Relaxed structures: Pnma YScO3(001) on Fm-3m KH(100)

2 cells of YScO3(001) on 6 of KH(100), with [010] along [011]; the film is strained by +4.4% and +0.8% in the plane and −1.8% along its normal. The learned potential PET-MAD placed the film on the substrate, for up to three pairs of terminations. DFT then relaxed up to 6 Å on each side of the interface, with the rest of the substrate held and the rest of the film rigid, and the same atoms of each slab alone.

The interface (42 H, 42 K, 84 O, 28 Sc and 28 Y atoms), relaxed in r2SCAN+rVV10:
224
Lattice="7.9528 0 0 0 11.9292 0 0 0 50.4" pbc="T T F"
K 0 0 6.712
K 3.976 0 6.712
K 0 3.976 6.712
K 3.976 3.976 6.712
K 0 7.953 6.712
K 3.976 7.953 6.712
H 1.983 1.987 6.758
H 5.959 1.987 6.758
H 1.983 5.963 6.758
H 5.959 5.963 6.758
H 1.983 9.94 6.758
H 5.959 9.94 6.758
H 3.975 0.004 9.522
H 7.951 0.004 9.522
K 1.997 1.996 9.525
K 5.974 1.996 9.525
H 3.975 3.98 9.522
H 7.951 3.98 9.522
K 1.997 5.972 9.525
K 5.974 5.972 9.525
H 3.975 7.957 9.522
H 7.951 7.957 9.522
K 1.997 9.949 9.525
K 5.974 9.949 9.525
K 0 0 12.332
K 3.976 0 12.332
H 1.988 1.988 12.332
H 5.965 1.988 12.332
K 0 3.976 12.332
K 3.976 3.976 12.332
H 1.988 5.965 12.332
H 5.965 5.965 12.332
K 0 7.953 12.332
K 3.976 7.953 12.332
H 1.988 9.941 12.332
H 5.965 9.941 12.332
H 0 0 15.144
H 3.976 0 15.144
K 1.988 1.988 15.144
K 5.965 1.988 15.144
H 0 3.976 15.144
H 3.976 3.976 15.144
K 1.988 5.965 15.144
K 5.965 5.965 15.144
H 0 7.953 15.144
H 3.976 7.953 15.144
K 1.988 9.941 15.144
K 5.965 9.941 15.144
K 0 0 17.956
K 3.976 0 17.956
H 1.988 1.988 17.956
H 5.965 1.988 17.956
K 0 3.976 17.956
K 3.976 3.976 17.956
H 1.988 5.965 17.956
H 5.965 5.965 17.956
K 0 7.953 17.956
K 3.976 7.953 17.956
H 1.988 9.941 17.956
H 5.965 9.941 17.956
K 1.976 1.998 20.723
K 5.951 2.016 20.745
H 3.991 3.845 20.727
H 0.016 3.854 20.75
K 2.023 5.973 20.693
K 5.953 5.97 20.667
H 4 8.001 20.674
H 7.916 8.006 20.736
K 5.927 9.891 20.739
K 1.964 9.891 20.917
H 7.86 0.043 20.996
H 3.991 0.05 21.043
H 6.144 5.986 23.135
H 2.165 5.744 23.183
H 2.045 9.591 23.55
K 0.179 4.313 23.755
K 0.092 7.685 23.753
K 4.354 4.3 23.886
K 3.777 7.645 23.907
K 3.114 0.013 24.08
K 6.789 0.045 24.24
H 5.029 1.949 25.002
H 0.134 2.175 25.311
H 5.809 8.212 25.395
O 4.896 11.075 26.091
O 0.615 5.103 26.235
O 0.197 10.982 26.195
O 5.191 4.928 26.255
O 2.662 0.699 26.507
O 2.919 6.714 26.494
Sc 0.685 0.85 26.959
Sc 4.668 1.036 26.982
Y 6.968 3.726 26.971
Sc 4.947 6.774 26.961
Y 6.447 9.757 26.973
Y 2.762 4.531 27.244
Sc 0.911 6.909 27.171
Y 2.837 10.478 27.265
O 6.672 1.433 27.62
O 6.873 7.366 27.685
O 1.232 2.929 28.012
O 4.375 8.933 27.991
O 4.117 2.833 28.058
O 1.47 8.796 28.059
O 4.177 11.844 28.703
O 1.212 11.858 28.743
O 1.477 5.872 28.767
O 4.398 5.918 28.755
O 6.796 4.41 29.032
O 6.729 10.391 29.055
Y 2.685 1.501 29.499
Y 2.961 7.501 29.53
Sc 0.808 4.045 29.727
Sc 4.795 3.997 29.684
Sc 0.762 9.968 29.682
Sc 4.766 10.061 29.729
Y 6.8 0.678 29.77
Y 6.701 6.623 29.818
O 2.778 9.704 30.349
O 2.799 3.718 30.36
O 0.293 2.223 30.663
O 5.381 2.249 30.687
O 0.167 8.221 30.701
O 5.235 8.178 30.65
O 0.255 5.219 31.348
O 5.302 5.218 31.349
O 0.255 11.183 31.348
O 5.302 11.183 31.349
O 2.784 0.744 31.647
O 2.784 6.708 31.647
Y 6.756 3.662 32.221
Y 6.756 9.627 32.221
Sc 0.797 1.092 32.335
Sc 4.774 1.092 32.336
Sc 0.797 7.057 32.335
Sc 4.774 7.056 32.336
Y 2.789 4.488 32.448
Y 2.789 10.452 32.448
O 6.76 1.436 33.023
O 6.76 7.401 33.023
O 1.337 2.931 33.324
O 4.242 2.928 33.323
O 1.337 8.895 33.324
O 4.242 8.893 33.323
O 1.336 5.914 34.006
O 4.243 5.912 34.007
O 1.336 11.879 34.006
O 4.243 11.877 34.007
O 6.76 4.417 34.307
O 6.76 10.382 34.307
Y 2.792 1.507 34.881
Y 2.792 7.471 34.881
Sc 0.796 4.075 34.994
Sc 4.772 4.077 34.993
Sc 0.796 10.039 34.994
Sc 4.772 10.042 34.993
Y 6.757 0.68 35.107
Y 6.757 6.645 35.107
O 2.783 3.728 35.682
O 2.783 9.692 35.682
O 0.254 2.238 35.983
O 5.3 2.237 35.981
O 0.254 8.202 35.983
O 5.3 8.201 35.981
O 0.255 5.219 36.666
O 5.302 5.218 36.666
O 0.255 11.183 36.666
O 5.302 11.183 36.666
O 2.784 0.744 36.964
O 2.784 6.708 36.964
Y 6.756 3.662 37.538
Y 6.756 9.627 37.538
Sc 0.797 1.092 37.653
Sc 4.774 1.092 37.654
Sc 0.797 7.057 37.653
Sc 4.774 7.056 37.654
Y 2.789 4.488 37.766
Y 2.789 10.452 37.766
O 6.76 1.436 38.34
O 6.76 7.401 38.34
O 1.337 2.931 38.642
O 4.242 2.928 38.641
O 1.337 8.895 38.642
O 4.242 8.893 38.641
O 1.377 5.899 39.295
O 4.197 5.896 39.296
O 1.377 11.863 39.295
O 4.197 11.861 39.296
O 6.761 4.423 39.626
O 6.761 10.387 39.626
Y 2.788 1.545 40.16
Y 2.788 7.51 40.16
Sc 0.786 4.125 40.297
Sc 4.786 4.124 40.3
Sc 0.786 10.09 40.297
Sc 4.786 10.088 40.3
Y 6.758 0.676 40.501
Y 6.758 6.64 40.501
O 2.785 3.735 40.97
O 2.785 9.7 40.97
O 0.418 2.191 41.155
O 5.139 2.181 41.152
O 5.139 8.145 41.152
O 0.418 8.156 41.155
O 0.245 5.311 41.946
O 5.328 5.305 41.947
O 0.245 11.276 41.946
O 5.328 11.27 41.947
O 2.785 0.694 42.704
O 2.785 6.659 42.704
Sc 0.784 1.382 42.93
Sc 4.788 1.382 42.935
Sc 0.784 7.346 42.93
Sc 4.788 7.346 42.935
Y 6.766 3.803 42.98
Y 2.786 4.348 43.016
Y 6.766 9.768 42.98
Y 2.786 10.313 43.016
O 6.762 1.523 43.346
O 6.762 7.488 43.346
O 1.008 3.248 43.699
O 4.567 3.248 43.7
O 1.008 9.212 43.699
O 4.567 9.213 43.7

The strained slab of Pnma YScO3(001) alone (84 O, 28 Sc and 28 Y atoms), relaxed in r2SCAN+rVV10:
140
Lattice="7.9528 0 0 0 11.9292 0 0 0 30.72" pbc="T T F"
O 0.568 4.918 6.675
O 4.982 4.916 6.676
O 0.569 10.865 6.676
O 4.977 10.867 6.674
O 2.775 6.653 6.982
O 2.772 0.623 7.056
Y 6.752 3.797 7.34
Y 6.748 9.75 7.349
Y 2.773 10.293 7.346
Y 2.772 4.392 7.433
Sc 0.806 6.779 7.437
Sc 4.744 6.776 7.435
Sc 0.797 0.803 7.451
Sc 4.749 0.805 7.451
O 6.749 1.478 7.684
O 6.751 7.437 7.708
O 1.329 2.828 8.4
O 4.215 2.827 8.4
O 1.332 8.793 8.401
O 4.217 8.794 8.399
O 1.131 0.013 9.233
O 4.413 0.013 9.232
O 1.21 5.936 9.191
O 4.341 5.937 9.19
O 6.749 4.424 9.382
O 6.749 10.368 9.388
Y 2.773 1.504 9.865
Y 2.776 7.474 9.874
Sc 0.793 4.014 10.064
Sc 4.754 4.013 10.06
Sc 0.795 9.99 10.059
Sc 4.75 9.992 10.056
Y 6.751 0.633 10.192
Y 6.749 6.604 10.192
O 2.773 3.711 10.721
O 2.773 9.692 10.718
O 0.215 8.204 11.048
O 5.328 8.203 11.046
O 0.208 2.251 11.059
O 5.339 2.251 11.058
O 0.244 5.209 11.716
O 5.291 5.209 11.717
O 0.244 11.174 11.716
O 5.291 11.173 11.717
O 2.774 0.734 12.015
O 2.774 6.699 12.015
Y 6.745 3.652 12.589
Y 6.745 9.617 12.589
Sc 0.787 1.083 12.704
Sc 4.764 1.082 12.704
Sc 0.787 7.047 12.704
Sc 4.764 7.047 12.704
Y 2.779 4.478 12.817
Y 2.779 10.443 12.817
O 6.749 1.426 13.391
O 6.749 7.391 13.391
O 1.326 2.921 13.693
O 4.231 2.919 13.692
O 1.326 8.886 13.693
O 4.231 8.883 13.692
O 1.325 5.905 14.375
O 4.232 5.903 14.375
O 1.325 11.87 14.375
O 4.232 11.867 14.375
O 6.75 4.408 14.675
O 6.75 10.373 14.675
Y 2.781 1.497 15.25
Y 2.781 7.462 15.25
Sc 0.786 4.065 15.363
Sc 4.761 4.068 15.362
Sc 0.786 10.03 15.363
Sc 4.761 10.032 15.362
Y 6.746 0.671 15.475
Y 6.746 6.635 15.475
O 2.773 3.718 16.051
O 2.773 9.683 16.051
O 5.29 2.227 16.349
O 5.29 8.192 16.349
O 0.244 2.228 16.352
O 0.244 8.193 16.352
O 0.244 5.209 17.034
O 5.291 5.209 17.035
O 0.244 11.174 17.034
O 5.291 11.173 17.035
O 2.774 0.734 17.333
O 2.774 6.699 17.333
Y 6.745 3.652 17.907
Y 6.745 9.617 17.907
Sc 0.787 1.083 18.021
Sc 4.764 1.082 18.022
Sc 0.787 7.047 18.021
Sc 4.764 7.047 18.022
Y 2.779 4.478 18.134
Y 2.779 10.443 18.134
O 6.749 1.426 18.709
O 6.749 7.391 18.709
O 1.326 2.921 19.011
O 4.231 2.919 19.01
O 1.326 8.886 19.011
O 4.231 8.883 19.01
O 1.367 5.889 19.663
O 4.186 5.887 19.664
O 1.367 11.854 19.663
O 4.186 11.851 19.664
O 6.751 4.413 19.995
O 6.751 10.378 19.995
Y 2.778 1.536 20.528
Y 2.778 7.5 20.528
Sc 0.775 4.116 20.666
Sc 4.776 4.114 20.669
Sc 0.775 10.081 20.666
Sc 4.776 10.079 20.669
Y 6.748 0.666 20.869
Y 6.748 6.631 20.869
O 2.775 3.726 21.339
O 2.775 9.691 21.339
O 0.407 2.182 21.523
O 5.128 2.171 21.52
O 0.407 8.146 21.523
O 5.128 8.136 21.52
O 0.234 5.302 22.314
O 5.317 5.296 22.315
O 0.234 11.266 22.314
O 5.317 11.26 22.315
O 2.774 0.685 23.072
O 2.774 6.649 23.072
Sc 0.774 1.372 23.298
Sc 4.778 1.373 23.303
Y 6.756 3.794 23.348
Sc 0.774 7.337 23.298
Sc 4.778 7.337 23.303
Y 6.756 9.758 23.348
Y 2.775 4.339 23.384
Y 2.775 10.304 23.384
O 6.751 1.514 23.715
O 6.751 7.478 23.715
O 0.997 3.238 24.068
O 4.557 3.239 24.069
O 0.997 9.203 24.068
O 4.557 9.203 24.069
